Relaxed structures: amorphous SiO2/HfO2 with an oxide layer of 75% Mo and 25% Ga

Each slab has the added oxide between SiO2 below and HfO2 above. Learned potentials melted, quenched and relaxed it. DFT then relaxed only its middle, for up to 12 steps.

A slab (Ga2Hf24Mo6O117Si24), relaxed in r2SCAN:
173
Lattice="10.5 0 0 0 10.5 0 0 0 30" pbc="T T F"
O 4.05 3.231 5.078
O 6.595 4.036 5.151
O 1.349 4.02 5.33
O 7.47 6.649 5.341
O 6.12 1.372 5.488
O 5.039 7.69 5.496
O 3.249 5.728 5.561
Si 5.555 2.891 5.663
O 9.084 4.483 5.749
O 6.96 9.418 5.698
Si 2.902 4.169 5.811
Si 7.578 5.099 5.915
Si 6.583 7.89 5.977
O 8.576 0.774 6.169
Si 0.034 3.964 6.315
Si 3.808 7.034 6.325
Si 7.029 0.372 6.424
O 2.605 8.134 6.435
O 0.008 2.388 6.703
O 0.534 10.145 6.667
Si 9.966 0.881 6.979
O 5.448 2.96 7.269
Si 1.488 8.949 7.321
O 2.979 3.756 7.402
O 0.316 5.029 7.506
O 6.995 5.216 7.45
O 6.71 7.757 7.602
O 4.504 6.445 7.699
O 0.514 7.755 7.876
O 6.599 0.377 8.048
Si 4.164 3.02 8.226
Si 6.077 6.374 8.169
O 2.411 9.719 8.406
O 9.461 0.794 8.509
Si 0.559 6.25 8.517
O 3.743 1.508 8.634
Si 2.717 0.484 9.332
O 2.005 6.302 9.293
Si 6.872 1.256 9.439
O 7.886 2.582 9.543
O 4.365 3.947 9.481
O 9.912 6.119 9.625
O 1.258 1.055 9.691
O 6.002 5.954 9.752
Si 10.235 0.567 9.973
O 7.818 8.112 10.246
O 7.344 0.095 10.434
O 5.641 1.832 10.362
Si 4.986 4.947 10.55
O 10.102 9.544 10.619
O 3.424 10.479 10.665
Si 2.408 6.484 10.865
O 9.775 1.679 11.047
Si 8.67 2.845 10.994
Si 6.915 9.195 11.105
O 3.759 5.726 11.202
Si 10.097 5.735 11.186
O 9.339 4.305 11.327
O 2.736 8.026 11.345
Si 9.05 8.453 11.308
O 5.355 8.892 11.286
O 1.172 5.721 11.626
Si 3.791 9.245 11.61
Si 5.984 2.468 11.841
O 5.547 4.037 11.772
O 9.595 7.079 11.961
O 7.572 2.532 12.131
O 7.985 9.149 12.371
O 5.354 1.522 12.998
O 3.674 9.916 13.1
O 4.91 6.991 13.196
O 2.962 2.062 13.737
Si 4.07 0.886 13.766
O 2.925 5.321 14.667
Ga 2.841 3.474 14.808
Mo 4.476 6.699 14.782
O 7.727 3.531 14.985
O 2.658 7.606 15.107
O 1.662 10.058 15.127
O 4.251 0.355 15.318
O 1.058 3.679 15.311
O 5.52 5.315 15.349
O 4.908 8.208 15.633
Ga 1.618 6.191 15.784
O 7.942 6.842 15.816
Mo 3.073 9.413 15.764
O 0.124 7.208 16.082
O 4.096 3.275 16.24
Mo 8.085 3.521 16.614
O 9.608 2.361 16.822
O 9.486 4.847 16.912
Mo 9.074 7.032 17.024
Mo 0.592 3.422 17.058
Mo 5.061 4.487 17.123
O 6.967 2.296 17.346
O 6.961 4.97 17.319
O 1.59 5.168 17.333
O 1.77 2.155 17.396
O 4.074 5.824 17.401
O 2.702 9.175 17.441
O 8.476 8.579 17.713
O 5.498 3.918 18.881
O 8.765 6.463 18.94
O 0.442 3.616 18.998
O 5.933 0.119 19.093
O 0.717 7.291 19.092
O 0.708 0.156 19.208
O 6.172 7.192 19.219
O 3.189 0.275 19.335
O 8.43 0.257 19.273
O 8.231 3.605 19.278
O 2.958 3.706 19.322
Hf 7.149 1.802 19.417
Hf 1.916 5.559 19.446
O 3.205 7.198 19.352
Hf 7.139 9.033 19.387
Hf 1.891 1.865 19.543
Hf 7.113 5.374 19.533
Hf 1.94 8.976 19.533
Hf 4.582 0.204 20.73
Hf 9.838 0.167 20.712
Hf 9.7 3.653 20.726
Hf 9.851 7.138 20.662
Hf 4.641 7.207 20.749
O 5.654 2.045 20.759
Hf 4.381 3.717 20.755
O 0.441 5.388 20.853
O 5.703 8.968 20.948
O 0.413 1.974 20.954
O 5.662 5.372 20.969
O 8.405 8.777 20.984
O 0.442 8.899 20.997
O 8.386 1.93 21.183
O 3.151 1.963 21.222
O 3.139 5.444 21.191
O 8.387 5.43 21.186
O 3.179 8.973 21.187
O 4.3 0.18 22.85
O 9.549 0.181 22.843
O 9.547 3.678 22.845
O 4.295 7.175 22.844
O 9.545 7.176 22.839
O 4.298 3.677 22.851
O 1.77 0.18 23.044
O 7.017 0.176 23.041
O 1.767 3.678 23.045
O 7.016 3.675 23.043
O 1.764 7.178 23.034
O 7.015 7.177 23.033
Hf 2.884 1.929 23.335
Hf 8.133 1.927 23.328
Hf 2.881 5.429 23.328
Hf 8.131 5.427 23.322
Hf 2.881 8.927 23.326
Hf 8.131 8.926 23.32
Hf 0.295 0.176 24.431
Hf 5.546 0.174 24.435
Hf 0.292 3.678 24.433
Hf 5.545 3.676 24.436
Hf 0.292 7.177 24.425
Hf 5.544 7.175 24.428
O 4.247 1.93 24.814
O 9.495 1.929 24.805
O 4.245 5.43 24.806
O 6.689 5.428 24.85
O 9.494 5.432 24.801
O 4.247 8.925 24.8
O 9.496 8.928 24.796
O 1.438 1.928 24.858
O 6.69 1.924 24.854
O 1.437 5.43 24.852
O 1.439 8.924 24.85
O 6.691 8.923 24.85

A slab (Ga2Hf24Mo6O117Si24), relaxed in r2SCAN:
173
Lattice="10.5 0 0 0 10.5 0 0 0 30" pbc="T T F"
O 5.556 5.339 5.169
O 2.915 6.08 5.196
O 3.831 10.454 5.208
O 4.749 7.971 5.29
O 6.627 9.704 5.312
O 1.243 9.675 5.443
O 7.293 3.114 5.721
Si 4.431 6.442 5.674
O 9.223 9.119 5.711
Si 5.069 9.499 5.748
O 1.045 4.351 5.83
O 0.517 7.113 5.828
Si 2.395 0.167 6.006
O 1.891 1.73 6.061
O 9.864 2.401 6.132
Si 1.555 5.878 6.085
Si 6.113 4.17 6.167
Si 0.204 8.68 6.22
Si 7.862 9.688 6.389
Si 0.844 2.901 6.566
O 4.822 3.277 6.64
Si 8.362 2.306 6.698
O 8.015 0.734 6.878
O 4.457 6.346 7.288
O 5.171 9.845 7.347
O 6.718 4.893 7.506
O 2.683 10.059 7.493
O 7.599 8.615 7.604
O 1.917 5.953 7.666
O 0.293 8.938 7.827
Si 4.509 2.993 8.219
O 8.348 3.036 8.169
O 0.941 3.118 8.179
Si 4.021 10.445 8.329
O 3.85 1.557 8.418
Si 3.371 5.82 8.351
Si 7.117 3.914 8.75
O 3.652 4.265 8.769
O 5.873 2.953 9.094
Si 7.746 8.586 9.221
Si 0.133 8.36 9.297
O 10.444 6.747 9.37
O 3.335 6.745 9.687
Si 0.624 2.935 9.752
O 7.373 7.122 9.789
O 9.229 8.992 9.778
O 4.051 9.916 9.827
O 6.79 9.666 9.936
O 9.832 2.002 10.127
O 7.65 4.61 10.073
O 1.463 8.68 10.155
O 0.337 4.374 10.405
O 1.887 2.29 10.54
Si 0.112 5.906 10.754
Si 2.467 7.557 10.81
Si 7.703 5.994 10.892
O 1.451 6.468 11.52
Si 3.982 9.91 11.45
Si 6.979 9.97 11.522
O 8.201 0.517 11.646
Si 9.409 1.577 11.636
O 9.199 6.106 11.556
O 3.495 8.372 11.77
O 6.564 5.897 12.033
O 5.46 10.318 12.03
O 2.91 0.437 12.075
Si 1.894 1.698 12.063
O 7.493 8.649 12.299
O 0.336 1.235 12.377
O 8.687 2.794 12.47
O 2.407 2.823 13.101
O 0.738 8.505 13.373
O 4.463 5.165 13.51
Si 6.021 5.516 13.507
Ga 3.093 4.142 14.049
O 6.805 4.17 14.041
Ga 7.638 8.166 13.982
Mo 8.171 2.989 14.257
O 7.517 1.273 14.379
O 6.511 6.73 14.475
O 9.699 3.566 14.709
O 9.098 7.235 14.773
Mo 0.02 8.544 14.907
O 9.366 9.889 14.908
O 3.739 8.71 15.169
O 7.162 8.858 15.628
O 2.548 4.544 15.667
O 1.228 9.692 15.971
O 1.157 7.253 16.101
Hf 7.608 0.329 16.242
O 7.984 2.608 16.334
O 7.911 5.201 16.357
Mo 7.498 6.962 16.424
Mo 2.708 8.725 16.495
Hf 1.823 5.585 17.152
O 0.023 4.008 17.281
O 6.084 0.261 17.361
O 6.083 6.957 17.408
O 3.219 7.12 17.503
O 8.816 7.473 17.463
O 9.124 0.101 17.617
Mo 8.826 3.86 17.609
O 3.387 9.827 17.709
O 3.064 4.898 18.749
O 8.563 2.636 18.791
O 8.53 5.25 18.895
O 0.701 5.901 18.861
Hf 4.793 0.234 19.012
O 0.648 1.261 18.957
O 3.348 1.826 19.071
O 5.686 5.121 19.141
Hf 4.569 6.825 19.101
O 0.536 8.866 19.097
O 5.879 2.026 19.181
O 5.393 8.687 19.229
Mo 9.931 10.485 19.212
Hf 4.45 3.48 19.538
Hf 9.638 7.116 19.461
O 8.564 8.914 19.578
O 8.815 0.679 20.417
O 3.004 7.065 20.382
Hf 1.744 5.183 20.536
O 3.191 10.27 20.487
Hf 1.897 1.78 20.572
Hf 7.267 1.997 20.646
Hf 7.171 5.178 20.636
Hf 6.888 8.63 20.631
Hf 1.922 8.795 20.686
O 6.059 0.036 20.92
O 0.65 3.474 20.929
O 8.228 6.891 20.87
O 3.09 3.558 20.969
O 5.716 6.925 21.026
O 5.746 3.54 21.146
O 8.268 3.613 21.051
O 0.482 6.991 21.099
O 0.642 10.475 21.113
O 1.687 1.749 22.725
O 6.937 1.749 22.723
O 1.689 5.249 22.727
O 6.938 5.25 22.725
O 1.691 8.744 22.73
O 6.939 8.747 22.726
O 9.66 1.748 22.917
O 4.411 1.757 22.919
O 4.409 5.259 22.921
O 9.661 5.252 22.921
O 9.662 8.748 22.921
O 4.411 8.754 22.921
Hf 0.276 -0.001 23.208
Hf 5.526 0.005 23.207
Hf 0.276 3.5 23.208
Hf 5.526 3.508 23.207
Hf 0.28 7 23.213
Hf 5.528 7.006 23.209
Hf 8.188 1.748 24.308
Hf 2.94 1.755 24.309
Hf 8.191 5.249 24.31
Hf 2.94 5.256 24.313
Hf 8.192 8.748 24.31
Hf 2.943 8.753 24.314
O 1.645 0.005 24.683
O 4.087 0.006 24.732
O 6.893 0.003 24.682
O 1.644 3.505 24.683
O 4.087 3.507 24.733
O 6.894 3.503 24.681
O 9.336 3.497 24.731
O 1.649 7 24.688
O 4.092 7.007 24.74
O 6.899 7.001 24.683
O 9.341 7.001 24.738
O 9.336 10.499 24.732

A slab (Ga2Hf24Mo6O117Si24), relaxed in r2SCAN:
173
Lattice="10.5 0 0 0 10.5 0 0 0 30" pbc="T T F"
O 7.792 6.409 5.159
O 9.318 0.576 5.272
O 4.4 3.028 5.349
O 6.5 4.325 5.311
O 5.131 6.697 5.267
O 0.735 9.336 5.296
O 9.634 3.344 5.442
O 1.735 3.892 5.534
O 7.236 1.981 5.597
O 10.344 5.91 5.65
O 2.828 7.731 5.556
Si 6.416 5.857 5.733
Si 8.843 1.992 5.932
Si 5.953 2.95 5.913
O 9.013 8.357 5.912
Si 9.833 9.723 6.008
Si 0.259 4.372 6.053
Si 9.035 6.769 6.114
Si 2.049 9.017 6.153
Si 3.193 3.701 6.262
O 2.794 10.474 6.261
Si 3.943 6.858 6.369
O 3.531 5.275 6.743
O 3.059 2.506 7.384
O 6.294 5.914 7.362
O 9.304 1.963 7.501
O 5.747 2.725 7.502
Si 2.815 0.906 7.614
O 4.352 7.884 7.605
O 1.593 8.544 7.636
O 9.842 10.011 7.608
O 0.318 4.396 7.68
O 8.743 6.346 7.687
Si 10.226 0.905 8.335
O 1.346 0.961 8.304
O 3.918 0.04 8.499
Si 7.461 5.685 8.464
O 7.516 4.09 8.781
Si 4.204 8.945 8.862
Si 6.241 3.119 8.952
O 1.568 6.282 9.078
Si 1.548 7.914 9.131
Si 0.558 5.002 9.163
O 5.058 3.95 9.673
O 5.588 8.867 9.668
O 6.595 1.784 9.783
O 9.752 5.591 9.848
O 2.956 8.412 9.784
O 9.815 1.087 9.879
O 0.252 8.479 9.923
O 7.389 6.338 9.97
O 0.899 3.81 10.214
O 8.106 9.169 10.431
Si 8.685 6.01 10.944
Si 9.571 8.764 11.014
Si 6.558 9.046 10.953
Si 4.594 3.859 11.226
Si 6.169 1.52 11.331
Si 10.391 1.077 11.393
O 1.442 1.617 11.443
O 3.025 4.049 11.391
Si 1.652 3.245 11.537
O 4.778 2.282 11.636
O 9.267 7.314 11.74
O 6.166 10.465 11.662
O 8.478 4.718 11.91
O 10.098 10.054 11.9
O 5.361 4.993 12.034
O 6.387 7.907 12.059
O 7.186 2.349 12.25
O 9.672 2.259 12.275
Si 8.444 3.25 12.595
Ga 5.464 6.601 12.813
O 1.307 3.577 13.127
O 3.897 7.269 13.517
O 1.368 8.62 13.537
O 1.454 5.906 14.107
O 8.202 3.627 14.191
O 5.363 3.331 14.284
Mo 2.305 7.468 14.315
O 6.345 5.93 14.363
O 3.536 10.16 14.712
Mo 1.773 4.036 14.9
Mo 6.606 4.265 14.904
O 2.735 2.426 15.258
O 0.348 3.894 15.743
Mo 3.486 0.832 15.924
O 0.595 1.187 16.046
O 2.865 4.959 16.045
O 2.363 7.734 16.131
O 7.722 7.352 16.246
O 5.197 1.216 16.383
O 8.447 2.005 16.69
O 6.484 4 16.685
O 5.07 6.534 16.893
O 2.751 0.063 17.314
Mo 10.012 1.307 17.33
O 9.322 10.115 17.448
Hf 3.047 6.436 17.512
Mo 6.558 7.383 17.455
Hf 6.627 2.086 17.582
O 5.876 9.041 17.602
O 0.058 2.556 18.616
O 1.464 5.728 18.656
O 6.985 6.06 18.776
O 7.314 0.701 18.898
O 4.884 2.63 18.877
O 3.562 7.875 18.912
O 0.656 0.284 18.99
O 7.458 3.248 19.097
O 4.011 5.277 19.165
O 0.649 8.291 19.183
O 7.731 8.382 19.16
Hf 9.527 9.487 19.359
Hf 2.366 9.659 19.391
O 4.241 10.493 19.377
Hf 5.86 4.42 19.525
Hf 6.046 9.749 19.574
Ga 2.336 4.611 19.794
Hf 0.507 1.791 20.52
O 9.382 5.878 20.519
O 9.29 0.548 20.646
Hf 4.226 1.652 20.616
Hf 0.561 6.904 20.646
Hf 7.72 1.943 20.667
Hf 7.716 6.906 20.657
Hf 4.061 6.964 20.719
O 2.33 0.684 20.775
O 2.329 3.123 20.783
O 6.002 0.679 21.042
O 5.867 5.849 20.988
O 5.768 8.368 21.018
O 2.326 5.896 21.141
O 9.381 8.335 21.127
O 2.47 8.468 21.111
O 9.414 3.023 21.158
O 5.841 3.204 21.157
O 0.621 2.011 22.762
O 4.118 2.013 22.762
O 7.619 2.013 22.764
O 0.62 7.263 22.754
O 4.121 7.264 22.754
O 7.622 7.264 22.756
O 4.117 4.538 22.95
O 7.623 9.793 22.948
O 0.621 4.538 22.952
O 7.619 4.54 22.952
O 0.62 9.79 22.952
O 4.125 9.791 22.951
Hf 2.369 3.421 23.244
Hf 5.868 3.424 23.242
Hf 9.369 3.424 23.243
Hf 2.373 8.675 23.235
Hf 5.873 8.675 23.235
Hf 9.371 8.675 23.238
Hf 0.621 0.758 24.346
Hf 4.123 0.759 24.345
Hf 7.622 0.759 24.346
Hf 0.622 6.011 24.34
Hf 4.12 6.011 24.338
Hf 7.62 6.012 24.34
O 2.368 2.052 24.72
O 5.866 2.056 24.718
O 9.372 2.054 24.718
O 2.369 7.304 24.707
O 5.871 7.307 24.709
O 9.373 7.305 24.712
O 2.371 4.862 24.769
O 5.868 4.866 24.764
O 9.369 4.864 24.767
O 2.373 10.11 24.765
O 5.875 10.112 24.767
O 9.369 10.11 24.77

A slab (Ga2Hf24Mo6O117Si24), relaxed in r2SCAN:
173
Lattice="10.5 0 0 0 10.5 0 0 0 30" pbc="T T F"
O 3.676 7.601 5.015
O 3.082 10.198 5.149
O 5.307 5.463 5.23
O 2.122 2.226 5.312
O 2.661 4.949 5.306
O 0.123 4.007 5.507
O 5.762 9.239 5.522
Si 3.829 6.07 5.612
O 0.396 0.261 5.74
Si 4.127 9.036 5.694
O 7.866 4.524 5.764
O 7.292 7.121 5.755
O 8.358 9.813 5.819
Si 1.979 0.696 5.888
O 8.884 2.026 5.865
Si 1.704 3.715 5.868
Si 6.698 5.622 6.111
Si 9.169 3.607 6.189
Si 7.172 8.71 6.188
Si 9.377 0.523 6.317
O 3.804 6.419 7.195
O 4.008 9.13 7.311
O 2.336 0.606 7.482
O 1.901 3.538 7.471
O 6.119 5.39 7.663
O 9.402 3.874 7.774
O 7.287 8.563 7.822
O 9.405 0.626 7.944
O 8.967 6.445 8.058
Si 3.455 10.267 8.306
Si 4.685 5.792 8.386
Si 9.754 5.168 8.679
O 0.86 5.498 8.731
Si 8.414 7.812 8.732
O 4.608 0.813 8.829
Si 2.031 4.318 8.893
O 3.616 4.708 9.001
O 9.404 8.983 9.198
Si 8.808 0.013 9.307
O 7.209 0.295 9.295
O 5.039 6.842 9.566
O 2.918 9.623 9.694
Si 5.792 0.719 9.935
O 9.138 4.762 10.09
O 7.731 7.256 10.066
O 1.638 3.471 10.24
O 5.965 2.123 10.726
O 9.249 0.461 10.815
O 5.264 10.062 10.945
Si 3.727 9.541 11.112
Si 4.865 6.889 11.187
O 4.268 5.464 11.553
O 3.778 8.014 11.592
Si 8.979 4.611 11.675
Si 7.785 7.308 11.665
Si 1.307 3.337 11.851
O 7.692 3.677 11.995
O 6.217 7.184 12.042
Si 6.361 2.787 12.149
O 8.516 8.684 12.079
Si 9.417 10.008 12.139
O 10.382 4.023 12.207
O 3.034 10.456 12.229
O 1.184 1.792 12.319
O 8.648 6.08 12.263
O 0.496 9.752 12.328
O 2.495 3.987 12.718
Si 1.598 0.332 12.847
O 5.113 3.479 12.87
Si 3.965 4.632 12.896
O 6.724 1.595 13.194
O 8.913 0.264 13.506
O 6.577 9.511 14.073
O 4.08 5.558 14.174
O 1.732 0.154 14.466
Mo 7.331 0.448 14.475
O 8.52 6.674 15.017
O 0.223 8.478 15.053
O 2.866 8.116 15.199
O 0.282 3.78 15.424
O 5.661 1.093 15.56
O 3.192 2.678 15.634
O 8.449 1.75 15.723
Mo 1.571 9.207 15.7
Hf 4.002 6.508 15.938
O 6.059 6.117 16.118
O 7.88 9.974 16.223
Ga 9.418 3.243 16.392
Ga 1.794 3.831 16.393
Mo 4.164 1.46 16.452
Mo 7.791 6.268 16.459
O 3.2 0.042 16.69
O 2.79 5.285 16.727
O 0.111 0.14 16.758
O 8.326 4.626 16.955
Mo 8.986 0.454 17.224
O 4.475 7.67 17.517
O 1.474 8.524 17.497
O 8.299 7.539 17.684
O 1.227 2.888 17.866
O 4.658 2.132 18.036
O 8.981 2.225 18.01
O 0.332 6.299 18.29
O 8.777 10.266 18.897
Mo 1.216 7.516 19.033
O 2.812 6.493 19.285
Hf 4.586 7.847 19.41
O 6.433 6.833 19.486
O 6.207 9.322 19.496
O 6.442 4.152 19.559
O 9.893 4.237 19.628
Hf 7.963 8.173 19.562
O 2.882 8.989 19.646
O 10.225 8.495 19.745
Hf 1.001 2.853 19.77
Hf 8.223 3.01 19.82
Hf 4.863 2.844 19.949
O 2.95 3.683 19.852
O 1.398 0.93 20.224
O 6.727 1.709 20.245
O 9.601 1.801 20.676
O 4.368 1.157 20.884
Hf 10.036 10.358 20.93
O 1.102 6.572 20.981
O 8.351 6.691 20.991
Hf 2.873 5.355 21.054
Hf 6.422 5.534 21.058
O 4.573 6.494 21.102
Hf 2.841 10.284 21.092
Hf 6.188 10.491 21.106
Hf 9.943 5.469 21.209
O 8.124 9.529 21.417
O 1.116 4.051 21.604
O 4.775 4.055 21.61
O 8.128 4.135 21.592
O 4.646 9.239 21.631
O 1.115 9.394 21.72
O 2.897 0.008 23.244
O 6.397 0.011 23.238
O 9.888 0.01 23.241
O 2.899 5.26 23.248
O 6.401 5.263 23.25
O 9.89 5.261 23.252
O 2.901 2.731 23.437
O 6.398 2.734 23.442
O 9.896 2.734 23.44
O 2.9 7.981 23.44
O 6.403 7.98 23.443
O 9.899 7.98 23.44
Hf 1.15 3.848 23.729
Hf 4.65 3.847 23.731
Hf 8.148 3.851 23.734
Hf 1.149 9.096 23.725
Hf 4.652 9.095 23.724
Hf 8.149 9.097 23.724
Hf 2.899 1.258 24.827
Hf 6.398 1.256 24.827
Hf 9.896 1.26 24.826
Hf 2.9 6.51 24.832
Hf 6.401 6.51 24.837
Hf 9.899 6.511 24.836
O 1.15 2.404 25.249
O 1.151 5.213 25.204
O 4.65 5.213 25.206
O 8.147 5.214 25.214
O 1.142 10.463 25.197
O 4.651 10.461 25.197
O 8.144 10.464 25.198
O 4.647 2.403 25.256
O 8.147 2.406 25.256
O 1.15 7.656 25.254
O 4.65 7.655 25.254
O 8.152 7.659 25.258

A slab (Ga2Hf24Mo6O117Si24), relaxed in r2SCAN:
173
Lattice="10.5 0 0 0 10.5 0 0 0 30" pbc="T T F"
O 2.317 4.683 5.103
O 4.77 3.497 5.296
O 10.159 4.002 5.265
O 4.715 6.122 5.373
O 7.372 3.883 5.655
Si 3.841 4.795 5.695
O 1.594 2.268 5.876
Si 1.159 3.825 5.891
O 6.919 7.622 5.907
O 6.469 1.469 6.128
O 2.811 0.039 6.249
Si 6.066 3.047 6.179
Si 8.874 3.632 6.217
O 8.157 9.908 6.249
Si 5.41 7.195 6.383
O 8.982 2.022 6.51
O 4.389 8.449 6.451
O 9.612 7.793 6.663
Si 7.846 0.887 6.806
Si 8.081 8.376 6.791
Si 2.26 1.358 7.025
Si 3.17 9.232 7.142
O 3.602 4.779 7.294
O 1.856 8.238 7.309
O 1.033 4.197 7.478
O 8.996 4.578 7.539
O 3.384 2.216 7.837
O 5.712 3.369 7.751
Si 0.318 7.854 7.784
O 5.585 6.609 7.898
O 1.217 0.791 8.128
Si 4.162 3.597 8.236
O 7.768 0.681 8.391
Si 10.361 4.846 8.392
O 7.567 8.204 8.35
O 3.718 9.927 8.518
O 0.245 6.421 8.558
O 10.392 9.069 8.76
Si 6.706 6.984 9.069
Si 0.414 0.065 9.299
O 9.921 1.34 9.597
O 7.726 5.813 9.584
O 3.824 4.112 9.685
Si 6.995 0.512 9.829
O 10.496 4.009 9.799
O 5.927 9.771 9.854
Si 4.296 9.707 9.962
O 5.972 1.755 10.206
O 8.147 3.331 10.277
Si 9.647 2.737 10.377
O 3.669 8.285 10.417
O 5.947 7.218 10.506
O 1.25 10.287 10.669
Si 7.566 4.751 10.834
O 3.816 0.431 10.915
O 8.047 0.3 11.062
Si 4.439 4.382 11.131
O 6.015 4.452 11.088
Si 4.565 7.308 11.348
Si 4.871 1.555 11.387
O 3.911 5.835 11.622
O 4.13 2.934 11.845
O 9.757 2.226 11.931
Si 9.012 0.802 12.295
O 8.154 5.213 12.262
Si 1.269 10.302 12.3
O 5.612 0.893 12.664
O 4.642 8.143 12.745
O 10.182 10.249 12.687
O 2.113 9.056 12.915
O 1.911 1.162 12.978
O 2.316 4.045 13.537
O 8.065 0.972 13.6
Si 3.41 8.543 13.753
Ga 7.486 5.122 13.955
O 5.612 5.515 14.021
Mo 2.638 2.484 14.106
Mo 6.416 1.634 14.173
O 6.92 3.328 14.29
O 4.38 2.303 14.385
O 3.152 7.121 14.548
O 0.36 7.106 14.831
O 3.87 9.69 14.806
Mo 4.343 5.859 15.248
O 8.408 6.022 15.234
O 6.202 0.76 15.592
O 1.922 2.399 15.735
O 8.907 3.43 15.95
O 3.583 4.476 16.105
Mo 9.99 6.488 16.123
O 5.179 6.694 16.408
Mo 4.031 9.943 16.709
O 0.655 5.288 16.825
O 3.93 1.268 16.947
O 6.502 4.573 17.138
O 2.658 9.029 17.148
O 5.449 8.99 17.1
Ga 3.112 2.976 17.215
O 10.006 7.871 17.31
Mo 8.006 3.634 17.374
O 7.3 1.958 17.611
O 8.956 5.31 18.057
O 1.739 3.16 18.641
O 4.349 3.37 18.616
O 9.598 3.046 18.792
Hf 0.339 4.912 18.89
O 4.29 6.794 18.899
O 4.4 10.285 18.864
O 9.692 10.39 18.886
O 1.311 6.755 19.049
O 6.841 6.841 18.97
Hf 0.474 8.691 18.982
O 6.878 10.204 19.041
O 1.669 10.421 18.99
Hf 5.835 1.504 19.125
Hf 5.615 5.149 19.157
Hf 5.592 8.504 19.243
Hf 0.343 1.477 19.354
O 6.804 3.425 19.396
O 9.44 8.315 20.25
Hf 3.083 3.314 20.415
Hf 2.914 6.773 20.393
Hf 8.299 10.209 20.418
Hf 3.084 10.322 20.45
O 9.479 5.064 20.535
Hf 8.195 6.702 20.454
O 4.24 1.611 20.565
Hf 8.381 3.281 20.573
O 4.184 5.003 20.646
O 4.16 8.543 20.694
O 9.477 1.514 20.828
O 1.645 4.89 20.762
O 1.649 8.593 20.817
O 6.965 1.45 20.868
O 1.677 1.629 20.905
O 6.947 8.51 20.928
O 6.863 5.187 20.959
O 2.809 3.29 22.562
O 8.06 3.288 22.566
O 2.805 6.798 22.56
O 8.057 6.787 22.564
O 2.811 10.289 22.558
O 8.062 10.282 22.566
O 0.284 3.291 22.754
O 5.536 3.289 22.759
O 0.28 6.791 22.754
O 5.532 6.789 22.756
O 0.285 10.29 22.753
O 5.536 10.288 22.759
Hf 1.401 1.54 23.043
Hf 1.398 5.042 23.045
Hf 1.401 8.54 23.042
Hf 6.65 8.539 23.049
Hf 6.652 1.538 23.052
Hf 6.648 5.041 23.05
Hf 4.064 3.288 24.146
Hf 9.316 3.288 24.147
Hf 4.061 6.79 24.145
Hf 9.314 6.789 24.146
Hf 4.064 10.287 24.144
Hf 9.319 10.286 24.145
O 2.773 1.541 24.515
O 8.025 1.54 24.521
O 2.769 5.044 24.516
O 8.023 5.041 24.52
O 2.772 8.545 24.516
O 8.023 8.538 24.522
O 5.213 1.538 24.572
O 10.465 1.537 24.567
O 5.21 5.039 24.572
O 10.463 5.039 24.569
O 5.212 8.537 24.572
O 10.465 8.539 24.569
